Relaxed structures: bilayer LaHBr2

The layers stand free in vacuum.

One layer alone (2 Br, 1 H and 1 La atoms), relaxed in r2SCAN+rVV10:
4
Lattice="4.0948 0 0 -2.0474 3.5462 0 0 0 25.92" pbc="T T F"
Br 2.047 1.182 14.505
La 0 0 16.459
H 0 2.364 16.458
Br 2.047 1.182 18.412
